Relaxed structures: I41md NbP(101) on P3121 GeO2(10-10)

3 cells of NbP(101) on 2 of GeO2(10-10), with [13-1] along [1-21-3]; the film is strained by −1.5% and −4.8% in the plane and +2.5% along its normal. The learned potential PET-MAD placed the film on the substrate, for up to three pairs of terminations. DFT then relaxed up to 6 Å on each side of the interface, with the rest of the substrate held and the rest of the film rigid, and the same atoms of each slab alone.

The interface (30 Ge, 24 Nb, 60 O and 24 P atoms), relaxed in r2SCAN+rVV10:
138
Lattice="4.9275 5.6507 0 -4.9275 5.6507 0 0 0 48" pbc="T T F"
O -0.936 3.279 7.329
O -0.936 8.929 7.329
O -1.487 6.126 7.363
O 3.441 6.126 7.363
Ge -0.785 1.817 8.265
Ge -1.559 4.616 8.251
Ge 3.369 4.616 8.251
Ge -0.785 7.468 8.265
O 0.864 1.375 8.614
O 0.864 7.026 8.614
O -3.207 4.321 8.743
O 1.721 4.321 8.743
Ge -4.013 5.577 9.629
Ge 0.915 5.577 9.629
O -1.467 2.227 9.804
O -0.706 4.967 9.784
O 4.221 4.967 9.784
O -1.467 7.878 9.804
O -3.311 6.052 11.135
O 1.617 6.052 11.135
Ge -2.273 7.455 11.286
Ge 2.655 7.455 11.286
O 1.708 3.222 11.633
O 1.707 8.873 11.633
O -1.168 1.395 12.588
O -1.168 7.046 12.588
O -0.559 4.255 12.94
O -0.559 9.906 12.94
Ge 1.1 3.767 13.174
Ge 1.1 9.418 13.174
Ge -1.364 5.651 13.631
Ge 3.564 5.651 13.631
O -3.022 5.163 13.865
O 1.905 5.162 13.865
O 1.296 2.372 14.217
O 1.296 8.023 14.217
O -0.737 6.139 15.184
O 4.19 6.139 15.184
Ge 0.264 1.884 15.536
Ge 0.264 7.534 15.536
O -0.737 3.279 15.888
O -0.737 8.93 15.888
O -3.632 7.046 16.855
O 1.296 7.046 16.855
O -3.022 4.255 17.207
O 1.905 4.255 17.207
Ge -1.364 3.767 17.441
Ge -1.364 9.418 17.441
Ge -3.827 5.651 17.898
Ge 1.1 5.651 17.898
O -0.559 5.163 18.132
O 4.369 5.162 18.132
O -1.168 2.372 18.484
O -1.168 8.023 18.484
O -3.201 6.139 19.452
O 1.726 6.139 19.452
Ge -2.2 7.534 19.803
Ge 2.727 7.534 19.803
O 1.726 3.279 20.155
O 1.726 8.93 20.155
O -1.168 1.395 21.123
O -1.168 7.046 21.123
O -0.559 4.255 21.475
O -0.559 9.906 21.475
Ge 1.1 3.767 21.709
Ge 1.1 9.418 21.709
Ge 3.571 5.658 22.133
Ge -1.331 5.666 22.176
O -2.991 5.154 22.402
O 1.922 5.151 22.392
O 1.039 2.388 22.724
O 1.369 8.019 22.809
O 4.194 6.115 23.668
O -0.611 6.209 23.658
Ge 0.129 1.905 24.139
Ge 0.777 7.109 24.221
O -1.183 2.878 24.855
O 1.539 1.953 25.158
O 1.626 5.915 25.227
O 0.458 8.393 25.391
O -1.932 5.365 25.663
O -4.726 5.532 25.875
Ge -1.173 3.947 26.25
Ge -3.219 6.348 26.345
Ge -0.278 9.61 26.341
O 2.979 3.734 26.766
O 0.445 3.817 26.908
Ge 1.734 5.233 26.92
O -1.814 3.977 27.992
O 0.255 9.656 28.083
P 0.043 6.694 28.301
P 3.354 6.708 28.279
P -3.224 6.84 28.529
Nb -0.036 2.945 28.928
Nb -1.5 8.585 28.95
Nb 1.7 8.44 29.06
Nb -1.569 5.436 29.745
Nb 1.699 5.482 29.761
Nb 0.032 11.092 29.75
P 1.694 3.254 30.782
P -1.567 3.228 30.864
P 0.033 8.882 30.875
P -3.232 5.842 31.594
P 0.041 5.846 31.613
P 3.349 5.848 31.617
Nb 0.065 1.95 32.221
Nb -1.602 7.6 32.221
Nb 1.696 7.598 32.228
Nb -1.592 4.553 32.998
Nb 1.695 4.55 32.978
Nb 0.054 10.205 33.002
P -1.59 2.325 34.114
P 1.695 2.325 34.114
P 0.052 7.976 34.114
P -3.233 4.935 34.88
P 0.052 4.935 34.88
P 3.337 4.935 34.88
Nb 0.053 1.035 35.49
Nb -1.589 6.686 35.49
Nb 1.696 6.686 35.49
Nb -1.589 3.632 36.267
Nb 1.696 3.631 36.267
Nb 0.053 9.282 36.267
P -3.233 7.05 37.376
P 0.052 7.05 37.376
P 3.337 7.05 37.376
P -3.232 3.991 38.182
P 0.053 3.991 38.182
P 3.338 3.991 38.182
Nb 0.053 0.133 38.773
Nb -1.589 5.784 38.773
Nb 1.696 5.784 38.773
Nb -1.587 2.646 39.446
Nb 1.698 2.646 39.446
Nb 0.056 8.297 39.446
P -3.24 6.231 40.681
P 0.045 6.231 40.681
P 3.33 6.231 40.681

The strained slab of I41md NbP(101) alone (24 Nb and 24 P atoms), relaxed in r2SCAN+rVV10:
48
Lattice="4.9275 5.6507 0 -4.9275 5.6507 0 0 0 25.6" pbc="T T F"
P -3.252 6.76 6.684
P 0.033 6.76 6.684
P 3.318 6.76 6.684
Nb 0.033 2.859 7.239
Nb -1.61 8.51 7.239
Nb 1.675 8.51 7.239
Nb -1.61 5.497 8.046
Nb 1.675 5.497 8.046
Nb 0.033 11.148 8.046
P -1.61 3.248 9.058
P 1.675 3.248 9.058
P 0.033 8.898 9.058
P -3.252 5.83 9.903
P 0.033 5.83 9.903
P 3.318 5.83 9.903
Nb 0.033 1.945 10.456
Nb -1.61 7.596 10.456
Nb 1.675 7.596 10.456
Nb -1.61 4.52 11.247
Nb 1.675 4.52 11.247
Nb 0.033 10.171 11.247
P -1.61 2.293 12.366
P 1.675 2.292 12.366
P 0.033 7.943 12.366
P -3.253 4.903 13.132
P 0.032 4.903 13.132
P 3.317 4.902 13.132
Nb 0.034 1.002 13.742
Nb -1.609 6.653 13.742
Nb 1.676 6.653 13.742
Nb -1.609 3.599 14.519
Nb 1.676 3.599 14.519
Nb 0.033 9.249 14.519
P -3.253 7.017 15.628
P 0.032 7.017 15.628
P 3.317 7.017 15.628
P -3.251 3.958 16.434
P 0.034 3.958 16.434
P 3.319 3.958 16.434
Nb 0.034 0.1 17.025
Nb -1.609 5.751 17.025
Nb 1.676 5.751 17.025
Nb -1.606 2.613 17.698
Nb 1.679 2.613 17.698
Nb 0.036 8.264 17.698
P -3.26 6.198 18.933
P 0.025 6.198 18.933
P 3.31 6.198 18.933

The interface (30 Ge, 24 Nb, 60 O and 24 P atoms), relaxed in r2SCAN+rVV10:
138
Lattice="4.9275 5.6507 0 -4.9275 5.6507 0 0 0 48" pbc="T T F"
O 1.282 1.756 6.899
O 1.282 7.407 6.899
O -3.048 4.442 7.304
O 1.879 4.442 7.304
Ge -3.807 6.028 7.781
Ge 1.12 6.028 7.781
Ge -1.567 4.082 8.041
Ge 3.36 4.082 8.041
O -0.527 5.41 8.154
O 4.401 5.41 8.154
O -1.136 2.586 8.733
O -1.136 8.236 8.733
O -3.101 6.108 9.457
O 1.827 6.108 9.457
Ge -2.217 7.513 9.951
Ge 2.71 7.513 9.951
O 1.727 3.269 10.316
O 1.727 8.92 10.316
O -1.175 1.383 11.261
O -1.175 7.033 11.261
O -0.553 4.265 11.618
O -0.553 9.915 11.618
Ge 1.099 3.767 11.867
Ge 1.099 9.418 11.867
Ge -1.364 5.651 12.317
Ge 3.564 5.651 12.317
O -3.022 5.163 12.551
O 1.905 5.162 12.551
O 1.296 2.372 12.903
O 1.296 8.023 12.903
O -0.737 6.139 13.87
O 4.19 6.139 13.87
Ge 0.264 1.884 14.222
Ge 0.264 7.534 14.222
O -0.737 3.279 14.574
O -0.737 8.93 14.574
O -3.632 7.046 15.541
O 1.296 7.046 15.541
O -3.022 4.255 15.893
O 1.905 4.255 15.893
Ge -1.364 3.767 16.127
Ge -1.364 9.418 16.127
Ge -3.827 5.651 16.584
Ge 1.1 5.651 16.584
O -0.559 5.163 16.818
O 4.369 5.162 16.818
O -1.168 2.372 17.17
O -1.168 8.023 17.17
O -3.201 6.139 18.137
O 1.726 6.139 18.137
Ge -2.2 7.534 18.489
Ge 2.727 7.534 18.489
O 1.726 3.279 18.841
O 1.726 8.93 18.841
O -1.168 1.395 19.809
O -1.168 7.046 19.809
O -0.559 4.255 20.16
O -0.559 9.906 20.16
Ge 1.1 3.767 20.395
Ge 1.1 9.418 20.395
Ge -1.364 5.651 20.851
Ge 3.564 5.651 20.851
O -3.022 5.163 21.085
O 1.905 5.162 21.085
O 1.296 2.372 21.437
O 1.296 8.023 21.437
O -0.705 6.115 22.398
O 4.193 6.141 22.396
Ge 0.336 1.818 22.79
Ge 0.284 7.517 22.751
O -0.641 8.966 23.052
O -0.655 3.078 23.473
O -3.415 6.901 23.932
O 1.319 7.056 24.071
O 2.019 4.263 24.335
O -2.887 4.14 24.636
Ge -1.236 9.49 24.599
Ge -1.254 3.66 25.002
Ge -3.635 5.637 25.109
Ge 1.22 5.635 25.068
O 4.527 5.224 25.272
O -0.397 5.121 25.465
O -1.167 8.056 25.593
O -1.183 2.615 26.416
O 2.088 5.937 26.538
O -2.991 6.263 26.595
Ge -2.062 7.705 27.069
O 1.001 8.323 27.436
Ge 2.557 7.377 27.455
O 0.736 2.05 28.648
P 4.08 5.02 28.875
P -2.404 5.011 29
P 0.814 5.131 28.952
Nb 0.817 8.938 29.238
Nb 2.361 3.244 29.389
Nb -0.699 3.253 29.409
Nb -4.101 6.395 30.195
Nb 2.495 6.382 30.216
Nb -0.827 6.351 30.256
P -2.472 2.987 31.24
P -0.823 8.621 31.252
P 0.831 2.95 31.359
P -2.484 6.007 32.112
P 0.84 6.016 32.097
P 4.122 5.999 32.087
Nb 2.472 4.25 32.697
Nb -0.829 4.261 32.686
Nb 0.821 9.88 32.698
Nb 0.818 1.657 33.488
Nb -0.819 7.316 33.455
Nb 2.471 7.314 33.456
P -2.462 3.888 34.59
P 0.823 3.888 34.59
P -0.819 9.539 34.59
P -0.819 1.278 35.356
P -2.462 6.929 35.356
P 0.823 6.929 35.356
Nb -4.103 5.178 35.965
Nb -0.818 5.178 35.965
Nb 2.467 5.178 35.965
Nb 0.824 2.582 36.743
Nb -0.818 8.233 36.743
Nb 2.467 8.232 36.743
P -2.462 4.814 37.852
P 0.823 4.814 37.852
P 4.108 4.814 37.852
P -0.818 2.222 38.658
P -2.46 7.873 38.658
P 0.825 7.873 38.658
Nb -4.103 6.08 39.249
Nb -0.818 6.08 39.249
Nb 2.467 6.08 39.249
Nb -2.458 3.567 39.922
Nb 0.827 3.567 39.922
Nb -0.815 9.218 39.922
P -2.469 5.633 41.156
P 0.816 5.633 41.156
P 4.101 5.633 41.156

The interface (30 Ge, 24 Nb, 60 O and 24 P atoms), relaxed in r2SCAN+rVV10:
138
Lattice="4.9275 5.6507 0 -4.9275 5.6507 0 0 0 46.08" pbc="T T F"
O -0.936 3.279 6.592
O -1.487 6.126 6.627
O 3.441 6.126 6.627
O -0.936 8.929 6.592
Ge -0.785 1.817 7.529
Ge -1.559 4.616 7.515
Ge 3.369 4.616 7.515
Ge -0.785 7.468 7.529
O 0.864 1.375 7.878
O 0.864 7.026 7.878
O -3.207 4.321 8.007
O 1.721 4.321 8.007
Ge -4.013 5.577 8.893
Ge 0.915 5.577 8.893
O -0.706 4.967 9.048
O 4.221 4.967 9.048
O -1.467 2.227 9.068
O -1.467 7.878 9.068
O -3.311 6.052 10.398
O 1.617 6.052 10.398
Ge -2.273 7.455 10.55
Ge 2.655 7.455 10.55
O 1.708 3.222 10.897
O 1.707 8.873 10.897
O -1.168 1.395 11.852
O -1.168 7.046 11.852
O -0.559 4.255 12.203
O -0.559 9.906 12.203
Ge 1.1 3.767 12.438
Ge 1.1 9.418 12.438
Ge -1.364 5.651 12.894
Ge 3.564 5.651 12.894
O -3.022 5.163 13.129
O 1.905 5.162 13.129
O 1.296 2.372 13.48
O 1.296 8.023 13.48
O -0.737 6.139 14.448
O 4.19 6.139 14.448
Ge 0.264 1.884 14.8
Ge 0.264 7.534 14.8
O -0.737 3.279 15.151
O -0.737 8.93 15.151
O -3.632 7.046 16.119
O 1.296 7.046 16.119
O -3.022 4.255 16.471
O 1.905 4.255 16.471
Ge -1.364 3.767 16.705
Ge -1.364 9.418 16.705
Ge -3.827 5.651 17.162
Ge 1.1 5.651 17.162
O -0.559 5.163 17.396
O 4.369 5.162 17.396
O -1.168 2.372 17.748
O -1.168 8.023 17.748
O -3.201 6.139 18.715
O 1.726 6.139 18.715
Ge -2.2 7.534 19.067
Ge 2.727 7.534 19.067
O 1.726 3.279 19.419
O 1.726 8.93 19.419
O -1.168 1.395 20.387
O -1.168 7.046 20.387
O -0.559 4.255 20.738
O -0.559 9.906 20.738
Ge 1.1 3.767 20.973
Ge 1.1 9.418 20.973
Ge -1.37 5.645 21.415
Ge 3.577 5.659 21.436
O -3.018 5.148 21.676
O 1.921 5.153 21.668
O 1.306 2.371 22.025
O 1.25 8.006 21.97
O -0.746 6.115 22.975
O 4.218 6.145 22.984
Ge 0.216 7.536 23.279
Ge 0.37 1.817 23.403
O -0.609 3.257 23.75
O -0.844 8.888 23.654
O 1.373 7.148 24.506
O -3.486 6.949 24.675
O 1.945 4.46 25.2
Ge -1.338 9.542 25.18
Ge -1.15 3.891 25.267
O -2.843 4.251 25.254
O 4.484 5.226 25.78
Ge 1.224 5.971 25.782
O -0.434 5.356 25.929
Ge -3.639 5.71 25.986
O -0.687 2.468 26.284
O -1.249 8.097 26.251
P 1.538 7.337 27.642
P -0.372 1.947 27.745
P -1.593 7.59 27.718
P 1.511 4.277 28.518
P -1.788 4.301 28.601
P -0.131 9.956 28.624
Nb -3.423 6.145 28.722
Nb -0.135 6.082 29.05
Nb 3.137 6.071 29.078
Nb -0.135 3.035 29.889
Nb 1.503 8.65 29.878
Nb -1.78 8.678 29.889
P -0.072 0.764 30.897
P -1.834 6.411 30.894
P 1.497 6.417 30.96
P -1.792 3.35 31.769
P 1.508 3.373 31.799
P -0.125 9.002 31.771
Nb -3.421 5.113 32.347
Nb -0.162 5.131 32.322
Nb 3.173 5.134 32.321
Nb -0.137 2.043 33.126
Nb -1.779 7.694 33.126
Nb 1.506 7.694 33.126
P -1.779 5.477 34.246
P 1.506 5.477 34.246
P -0.136 11.128 34.246
P -1.78 2.358 35.026
P 1.506 2.358 35.026
P -0.137 8.009 35.026
Nb -3.421 4.142 35.577
Nb -0.136 4.142 35.577
Nb 3.149 4.142 35.577
Nb -0.136 1.094 36.454
Nb -1.778 6.744 36.454
Nb 1.507 6.744 36.454
P -1.778 4.468 37.429
P 1.507 4.468 37.429
P -0.135 10.119 37.429
P -3.421 7.129 38.428
P -0.136 7.129 38.428
P 3.149 7.129 38.428
Nb -0.135 3.315 38.84
Nb -1.777 8.966 38.84
Nb 1.508 8.966 38.84
Nb -1.778 5.652 39.498
Nb 1.507 5.652 39.498
Nb 4.792 5.652 39.498

The strained slab of I41md NbP(101) alone (24 Nb and 24 P atoms), relaxed in r2SCAN+rVV10:
48
Lattice="4.9275 5.6507 0 -4.9275 5.6507 0 0 0 25.6" pbc="T T F"
P -0.138 1.962 6.905
P -1.781 7.613 6.905
P 1.504 7.613 6.905
P -1.78 4.331 7.675
P 1.505 4.331 7.675
P -0.138 9.982 7.674
Nb -3.423 6.174 8.188
Nb -0.138 6.174 8.188
Nb 3.147 6.174 8.188
Nb -0.138 3.083 9.069
Nb -1.78 8.734 9.069
Nb 1.505 8.734 9.069
P -0.138 0.833 10.117
P -1.78 6.484 10.117
P 1.505 6.484 10.117
P -1.78 3.429 10.968
P 1.505 3.429 10.968
P -0.138 9.08 10.968
Nb -3.423 5.197 11.536
Nb -0.138 5.197 11.536
Nb 3.147 5.197 11.536
Nb -0.138 2.125 12.323
Nb -1.78 7.776 12.323
Nb 1.505 7.776 12.323
P -1.78 5.559 13.443
P 1.505 5.559 13.443
P 4.79 5.559 13.443
P -1.781 2.44 14.223
P 1.504 2.44 14.223
P -0.138 8.091 14.223
Nb -3.422 4.224 14.774
Nb -0.137 4.224 14.774
Nb 3.148 4.224 14.774
Nb -0.137 1.176 15.651
Nb -1.78 6.826 15.651
Nb 1.505 6.826 15.651
P -1.779 4.55 16.626
P 1.506 4.55 16.626
P -0.137 10.201 16.626
P -3.422 7.211 17.625
P -0.137 7.211 17.625
P 3.148 7.211 17.625
Nb -0.136 3.397 18.037
Nb -1.778 9.048 18.037
Nb 1.507 9.048 18.037
Nb -1.779 5.734 18.695
Nb 1.506 5.734 18.695
Nb 4.791 5.734 18.695
